Relaxed structures: LuTaO4

One point defect at a time was put into LuTaO4: Lu vacancy; Ta interstitial. The perfect cell has 48 atoms. Its lattice was held, and the atoms relaxed.

LuTaO4 (P21/c), relaxed in HSE06:
{"group": "P2_1/c", "cell": {"a": 7.502, "b": 5.242, "c": 7.48, "beta": 98.15}, "sites": [["Lu", "4e", 0.3519, 0.7225, 0.1177], ["O", "4e", 0.0682, 0.5975, 0.6911], ["O", "4e", 0.1713, 0.1209, 0.5655], ["O", "4e", 0.3183, 0.5141, 0.3858], ["O", "4e", 0.3923, 0.0228, 0.3249], ["Ta", "4e", 0.1644, 0.232, 0.3177]]}

LuTaO4 (P21/c), relaxed in r2SCAN+rVV10:
{"group": "P2_1/c", "cell": {"a": 7.437, "b": 5.225, "c": 7.462, "beta": 97.73}, "sites": [["Lu", "4e", 0.3541, 0.2227, 0.6146], ["O", "4e", 0.0706, 0.1003, 0.1868], ["O", "4e", 0.1691, 0.618, 0.0667], ["O", "4e", 0.3232, 0.0084, 0.886], ["O", "4e", 0.3931, 0.5148, 0.8278], ["Ta", "4e", 0.1642, 0.7293, 0.8178]]}

A neutral Lu vacancy in LuTaO4 (P21/c), 48-atom cell, spin-polarized, relaxed in HSE06:
47
Lattice="-7.5017 -5.2424 -0.0326 7.5017 -5.2424 0.0326 -1.0922 -5.2424 7.3999" pbc="T T T"
O -2.556 -7.202 0.454
O 4.954 -7.199 0.513
Lu -1.288 -9.006 0.838
O 1.286 -5.395 0.872
O -6.373 -5.251 0.875
Lu -1.26 -3.773 0.895
O 0.62 -8.072 1.326
Ta 2.259 -3.813 1.318
Ta 2.408 -8.987 1.449
O -3.448 -4.746 1.358
O 4.072 -4.709 1.45
O 0.574 -2.891 1.533
O -4.626 -7.326 2.266
O 2.899 -7.317 2.32
Ta -2.884 -6.471 2.335
O -1.107 -10.612 2.371
Ta 4.676 -6.378 2.369
O -1.176 -5.387 2.381
O -1.849 -7.971 2.803
Lu 0.702 -6.383 2.839
Lu 0.757 -11.681 2.902
O 5.635 -7.952 2.883
O 2.065 -9.853 3.223
O 2.062 -4.627 3.269
O -2.996 -11.076 4.171
O -3.069 -5.883 4.175
O 0.505 -7.919 4.397
Lu -1.627 -9.308 4.503
O -6.843 -7.907 4.544
Lu 5.638 -9.28 4.596
O 0.099 -5.099 4.824
O 0.118 -10.466 4.928
Ta -5.569 -9.27 5.063
Ta 1.69 -9.157 5.075
O -3.891 -8.33 5.131
O 3.462 -8.308 5.106
O -5.062 -10.922 5.911
Ta -3.388 -11.844 6.039
O 2.309 -11.014 5.973
O -1.722 -12.997 6.12
Ta -3.495 -6.537 6.06
O -1.792 -7.834 6.169
Lu 0.153 -11.979 6.525
O -2.264 -10.393 6.544
O 5.095 -10.345 6.55
O 1.424 -8.61 6.915
O -6.022 -8.511 6.92

A neutral Lu vacancy in LuTaO4 (P21/c), 48-atom cell, spin-polarized, relaxed in PBEsol:
47
Lattice="-7.4478 -5.2181 -0.0478 7.4478 -5.2181 0.0478 -1.0692 -5.2181 7.3863" pbc="T T T"
O -2.5 -7.241 0.459
O 4.858 -7.164 0.536
Lu -1.255 -3.718 0.832
Lu -1.151 -9.039 0.864
O 1.272 -5.32 0.882
O 0.961 -10.25 1.013
O 0.612 -7.82 1.261
O -3.421 -4.716 1.295
Ta 2.289 -3.755 1.342
Ta 2.348 -8.975 1.431
O 4.076 -4.676 1.43
O 0.56 -2.83 1.512
O -4.6 -7.249 2.245
Ta -2.817 -6.444 2.298
O 2.825 -7.283 2.379
Ta 4.587 -6.372 2.391
O -1.158 -5.325 2.351
O -1.134 -10.56 2.452
O -1.792 -7.946 2.804
Lu 0.748 -11.579 2.878
O 5.586 -7.935 2.876
Lu 0.714 -6.294 2.878
O 2.103 -9.83 3.237
O 2.121 -4.585 3.249
O -3.033 -5.87 4.148
O -2.993 -11.034 4.191
O 0.521 -7.886 4.374
Lu -1.652 -9.263 4.517
O -6.798 -7.813 4.501
Lu -1.775 -4.078 4.512
O 0.129 -5.071 4.776
O 0.111 -10.411 4.915
Ta -5.609 -9.305 5.069
Ta 1.707 -9.144 5.094
O -3.883 -8.33 5.055
O 3.487 -8.319 5.092
O -4.99 -10.902 5.942
Ta -3.317 -11.86 6.026
O 2.279 -10.997 5.966
Ta -3.428 -6.563 6.026
O -1.653 -13.006 6.076
O -1.841 -7.854 6.174
Lu 0.134 -11.888 6.544
O 5.092 -10.32 6.541
O -2.145 -10.432 6.566
O -5.992 -8.466 6.875
O 1.459 -8.533 6.904

A neutral Lu vacancy in LuTaO4 (P21/c), 48-atom cell, spin-polarized, relaxed in r2SCAN:
47
Lattice="-7.4786 -5.2368 -0.0411 7.4786 -5.2368 0.0411 -1.0804 -5.2368 7.402" pbc="T T T"
O -2.54 -7.227 0.457
O 4.921 -7.199 0.525
Lu -1.243 -9.027 0.842
O 1.279 -5.372 0.874
O -6.43 -5.147 0.9
Lu -1.248 -3.759 0.873
O 0.61 -8.003 1.32
O -3.429 -4.74 1.324
Ta 2.268 -3.792 1.317
Ta 2.403 -8.983 1.442
O 4.073 -4.701 1.436
O 0.568 -2.86 1.521
O -4.618 -7.299 2.265
O 2.868 -7.304 2.344
Ta -2.858 -6.467 2.333
O -1.11 -10.595 2.404
Ta 4.646 -6.376 2.388
O -1.161 -5.369 2.37
O -1.835 -7.972 2.809
Lu 0.752 -11.652 2.896
O 5.614 -7.951 2.889
Lu 0.709 -6.353 2.86
O 2.08 -9.852 3.227
O 2.089 -4.617 3.264
O -2.996 -11.061 4.183
O -3.047 -5.876 4.171
O 0.505 -7.909 4.393
Lu -1.63 -9.295 4.514
O -6.847 -7.903 4.521
Lu -1.816 -4.048 4.552
O 0.112 -5.089 4.815
O 0.115 -10.461 4.926
Ta -5.568 -9.292 5.065
Ta 1.696 -9.156 5.077
O -3.874 -8.34 5.112
O 3.475 -8.316 5.101
O -5.045 -10.929 5.931
Ta -3.364 -11.861 6.046
O 2.297 -11.019 5.978
O -1.694 -13.009 6.118
Ta -3.469 -6.549 6.059
O -1.787 -7.848 6.178
Lu 0.146 -11.951 6.54
O -2.221 -10.411 6.56
O 5.095 -10.344 6.557
O 1.439 -8.582 6.911
O -6.002 -8.487 6.906

A neutral Lu vacancy in LuTaO4 (P21/c), 48-atom cell, spin-polarized, relaxed in r2SCAN+rVV10:
47
Lattice="-7.437 -5.2251 -0.0561 7.437 -5.2251 0.0561 -1.0594 -5.2251 7.3863" pbc="T T T"
O -2.541 -7.21 0.453
O 4.884 -7.188 0.538
Lu -1.23 -9 0.824
O 1.265 -5.349 0.877
O -6.396 -5.148 0.884
Lu -1.236 -3.751 0.859
O 0.612 -7.962 1.307
O -3.397 -4.722 1.301
Ta 2.261 -3.777 1.318
Ta 2.386 -8.959 1.442
O 4.066 -4.683 1.426
O 0.567 -2.842 1.509
O -4.594 -7.285 2.274
Ta -2.843 -6.44 2.322
O -1.094 -10.549 2.401
O 2.852 -7.287 2.361
Ta 4.622 -6.354 2.392
O -1.15 -5.331 2.385
O -1.802 -7.934 2.794
Lu 0.741 -11.636 2.903
O 5.609 -7.912 2.897
Lu 0.705 -6.343 2.862
O 2.076 -9.838 3.216
O 2.092 -4.611 3.256
O -2.979 -11.027 4.172
O -3.035 -5.855 4.161
O 0.497 -7.908 4.386
Lu -1.605 -9.263 4.492
O -6.826 -7.911 4.5
Lu -1.78 -4.04 4.53
O 0.125 -5.108 4.817
O 0.123 -10.453 4.912
Ta -5.529 -9.281 5.044
Ta 1.7 -9.147 5.074
O -3.83 -8.33 5.088
O 3.476 -8.305 5.082
O -5.021 -10.914 5.923
Ta -3.336 -11.839 6.024
O 2.287 -10.996 5.984
Ta -3.433 -6.54 6.041
O -1.678 -12.998 6.118
O -1.754 -7.831 6.168
Lu 0.146 -11.922 6.541
O -2.18 -10.402 6.544
O 5.095 -10.331 6.553
O -5.95 -8.465 6.877
O 1.452 -8.548 6.896

A neutral Ta interstitial in LuTaO4 (P21/c), 48-atom cell, spin-polarized, relaxed in HSE06:
49
Lattice="-7.5017 -5.2424 -0.0326 7.5017 -5.2424 0.0326 -1.0922 -5.2424 7.3999" pbc="T T T"
O -2.545 -7.227 0.48
O 4.944 -7.202 0.499
O 1.304 -5.405 0.746
Lu -1.317 -3.738 0.68
O -6.107 -5.385 0.82
Lu -1.319 -9.045 0.861
O 0.651 -8.132 1.105
Ta 2.422 -9.104 1.307
O -3.334 -4.735 1.398
O 0.501 -2.701 1.372
Ta 2.217 -3.907 1.541
O 4.094 -4.738 1.588
O 2.955 -7.412 2.245
O -4.52 -7.284 2.251
Ta -2.838 -6.46 2.314
O -1.003 -5.347 2.287
O -1.117 -10.628 2.39
Ta 4.646 -6.446 2.38
Lu 0.688 -6.718 2.672
Lu 0.824 -11.445 2.846
O -1.638 -7.886 2.815
O 5.766 -8.001 2.931
Ta 0.208 -3.832 3.15
O 2.004 -9.679 3.245
O 1.959 -5.112 3.307
O -3.059 -11.153 4.184
O -3.038 -5.897 4.169
Lu -1.781 -9.299 4.527
O -6.779 -7.637 4.508
O 0.584 -7.736 4.579
Lu 5.38 -9.257 4.777
O 0.053 -10.348 4.989
Ta -5.624 -9.258 4.996
O -3.911 -8.33 4.957
O -0.069 -4.868 5.041
Ta 1.646 -9.197 5.205
O 3.419 -8.325 5.188
O -5.212 -11.019 5.989
O 2.365 -10.964 5.965
Ta -3.465 -6.67 6.012
Ta -3.483 -11.846 6.054
O -1.738 -7.763 6.136
O -1.779 -12.95 6.153
Lu 0.152 -12.016 6.52
O -2.39 -10.365 6.483
Lu 0.095 -6.607 6.477
O 5.129 -10.448 6.628
O -5.9 -8.464 6.884
O 1.313 -8.464 6.959

A neutral Ta interstitial in LuTaO4 (P21/c), 48-atom cell, spin-polarized, relaxed in PBEsol:
49
Lattice="-7.4478 -5.2181 -0.0478 7.4478 -5.2181 0.0478 -1.0692 -5.2181 7.3863" pbc="T T T"
O -2.548 -7.219 0.474
O 4.901 -7.175 0.52
O 1.281 -5.361 0.738
Lu -1.3 -3.719 0.662
Lu -1.294 -9.001 0.843
O -6.095 -5.351 0.809
O 0.643 -8.058 1.083
Ta 2.406 -9.053 1.316
O -3.29 -4.704 1.363
O 0.492 -2.679 1.385
Ta 2.227 -3.874 1.527
O 4.083 -4.695 1.566
O -4.518 -7.24 2.247
O 2.914 -7.361 2.266
Ta -2.809 -6.426 2.298
O -0.999 -5.31 2.289
O -1.094 -10.554 2.396
Ta 4.622 -6.415 2.389
Lu 0.679 -6.68 2.678
O -1.602 -7.85 2.806
Lu 0.822 -11.382 2.861
O 5.742 -7.952 2.953
Ta 0.195 -3.812 3.141
O 2.015 -9.639 3.247
O 1.96 -5.083 3.294
O -3.049 -11.073 4.179
O -3.031 -5.87 4.161
Lu -1.741 -9.26 4.503
O -6.718 -7.615 4.493
O 0.559 -7.704 4.571
Lu 5.351 -9.232 4.78
O -3.844 -8.307 4.919
O 0.058 -10.337 4.963
Ta -5.556 -9.224 4.98
O -0.062 -4.867 5.014
Ta 1.639 -9.159 5.203
O 3.41 -8.289 5.165
Ta -3.442 -11.797 6.036
O -5.184 -10.974 5.985
O 2.342 -10.917 5.994
Ta -3.43 -6.654 5.995
O -1.744 -12.92 6.147
O -1.701 -7.758 6.136
Lu 0.166 -11.969 6.523
O -2.32 -10.334 6.477
Lu 0.085 -6.56 6.469
O 5.144 -10.424 6.636
O -5.818 -8.419 6.853
O 1.316 -8.404 6.958

A neutral Ta interstitial in LuTaO4 (P21/c), 48-atom cell, spin-polarized, relaxed in r2SCAN:
49
Lattice="-7.4786 -5.2368 -0.0411 7.4786 -5.2368 0.0411 -1.0804 -5.2368 7.402" pbc="T T T"
O -2.546 -7.237 0.478
O 4.927 -7.204 0.513
O 1.289 -5.388 0.738
Lu -1.305 -3.736 0.673
O -6.104 -5.371 0.811
Lu -1.304 -9.039 0.852
O 0.645 -8.105 1.097
Ta 2.419 -9.089 1.306
O -3.313 -4.726 1.378
O 0.495 -2.683 1.378
Ta 2.223 -3.897 1.531
O 4.091 -4.724 1.575
O 2.935 -7.396 2.259
O -4.523 -7.268 2.253
Ta -2.827 -6.453 2.313
O -0.997 -5.338 2.292
O -1.104 -10.604 2.395
Ta 4.633 -6.438 2.393
Lu 0.681 -6.715 2.679
O -1.623 -7.879 2.817
Lu 0.823 -11.423 2.856
O 5.752 -7.988 2.952
O 2.011 -9.673 3.249
Ta 0.21 -3.826 3.15
O 1.965 -5.115 3.305
O -3.055 -11.124 4.187
O -3.036 -5.888 4.17
Lu -1.763 -9.289 4.521
O -6.742 -7.624 4.5
O 0.574 -7.727 4.579
Lu 5.372 -9.257 4.782
O -3.88 -8.328 4.942
O 0.053 -10.35 4.984
Ta -5.593 -9.256 4.992
O -0.067 -4.874 5.04
Ta 1.645 -9.187 5.208
O 3.419 -8.319 5.181
O -5.2 -11.015 5.995
O 2.355 -10.953 5.992
Ta -3.452 -6.671 6.016
Ta -3.464 -11.838 6.057
O -1.719 -7.773 6.143
O -1.757 -12.952 6.151
Lu 0.157 -12.002 6.525
O -2.358 -10.365 6.492
Lu 0.087 -6.593 6.486
O 5.14 -10.451 6.643
O -5.864 -8.446 6.874
O 1.317 -8.44 6.965

A neutral Ta interstitial in LuTaO4 (P21/c), 48-atom cell, spin-polarized, relaxed in r2SCAN+rVV10:
49
Lattice="-7.437 -5.2251 -0.0561 7.437 -5.2251 0.0561 -1.0594 -5.2251 7.3863" pbc="T T T"
O -2.538 -7.235 0.474
O 4.903 -7.202 0.533
O 1.249 -5.345 0.737
Lu -1.275 -3.742 0.663
Lu -1.278 -9.024 0.834
O -6.097 -5.329 0.797
O 0.648 -8.057 1.088
Ta 2.413 -9.057 1.308
O -3.286 -4.716 1.351
O 0.496 -2.654 1.371
Ta 2.223 -3.876 1.524
O 4.079 -4.711 1.561
O -4.51 -7.238 2.24
O 2.91 -7.371 2.269
Ta -2.803 -6.437 2.3
O -1.001 -5.317 2.307
O -1.094 -10.568 2.401
Ta 4.613 -6.422 2.4
Lu 0.675 -6.695 2.692
O -1.597 -7.859 2.801
Lu 0.828 -11.396 2.861
O 5.728 -7.962 2.966
Ta 0.219 -3.808 3.145
O 2.021 -9.649 3.246
O 1.973 -5.096 3.293
O -3.041 -11.092 4.177
O -3.033 -5.887 4.16
Lu -1.736 -9.271 4.495
O -6.688 -7.609 4.488
O 0.562 -7.718 4.578
Lu 5.351 -9.257 4.773
O -3.838 -8.318 4.906
O 0.068 -10.34 4.964
Ta -5.549 -9.241 4.975
O -0.052 -4.878 5.022
Ta 1.647 -9.169 5.201
O 3.414 -8.301 5.161
Ta -3.433 -11.822 6.038
O -5.167 -10.995 5.988
O 2.346 -10.925 6.013
Ta -3.43 -6.674 6.004
O -1.736 -12.953 6.139
O -1.7 -7.777 6.133
Lu 0.158 -11.968 6.523
O -2.305 -10.367 6.474
Lu 0.082 -6.577 6.491
O 5.141 -10.455 6.638
O -5.799 -8.41 6.846
O 1.333 -8.408 6.954
